Relaxed crystal structures

LiPd2ScSe2 (I-42d), relaxed in r2SCAN:
{"group": "I-42d", "cell": {"a": 6.058, "c": 12.222}, "sites": [["Li", "4a", 0, 0, 0], ["Sc", "4b", 0, 0, 0.5], ["Pd", "8d", 0.2588, 0.25, 0.125], ["Se", "8c", 0, 0, 0.248]]}

BaPdSe (P213), relaxed in r2SCANh:
{"group": "P2_13", "cell": {"a": 6.869}, "sites": [["Ba", "4a", 0.0827, 0.0827, 0.0827], ["Pd", "4a", 0.4071, 0.4071, 0.4071], ["Se", "4a", 0.8115, 0.8115, 0.8115]]}

La2Pd2Se (P-3m1), relaxed in r2SCAN:
{"group": "P-3m1", "cell": {"a": 4.229, "c": 8.723}, "sites": [["La", "2d", "1/3", "2/3", 0.2293], ["Pd", "2d", "1/3", "2/3", 0.5833], ["Se", "1a", 0, 0, 0]]}

La3Pd4Se (P4/mmm), relaxed in r2SCAN:
{"group": "P4/mmm", "cell": {"a": 4.247, "c": 10.532}, "sites": [["Se", "1a", 0, 0, 0], ["La", "1c", 0.5, 0.5, 0], ["La", "2g", 0, 0, 0.2956], ["Pd", "2h", 0.5, 0.5, 0.3144], ["Pd", "2e", 0, 0.5, 0.5]]}

BaPdSe (I4/mmm), relaxed in r2SCAN:
{"group": "I4/mmm", "cell": {"a": 11.003, "c": 6.323}, "sites": [["Ba", "8j", 0.2162, 0.5, 0], ["Pd", "8h", 0.1628, 0.1628, 0], ["Se", "8i", 0.311, 0, 0]]}

La6Pd7Se3 (P4/mmm), relaxed in r2SCAN:
{"group": "P4/mmm", "cell": {"a": 4.27, "c": 20.705}, "sites": [["Se", "1a", 0, 0, 0], ["La", "1c", 0.5, 0.5, 0], ["La", "2g", 0, 0, 0.1531], ["Se", "2h", 0.5, 0.5, 0.1468], ["La", "2h", 0.5, 0.5, 0.2978], ["Pd", "2g", 0, 0, 0.3076], ["Pd", "4i", 0, 0.5, 0.4003], ["La", "1d", 0.5, 0.5, 0.5], ["Pd", "1b", 0, 0, 0.5]]}
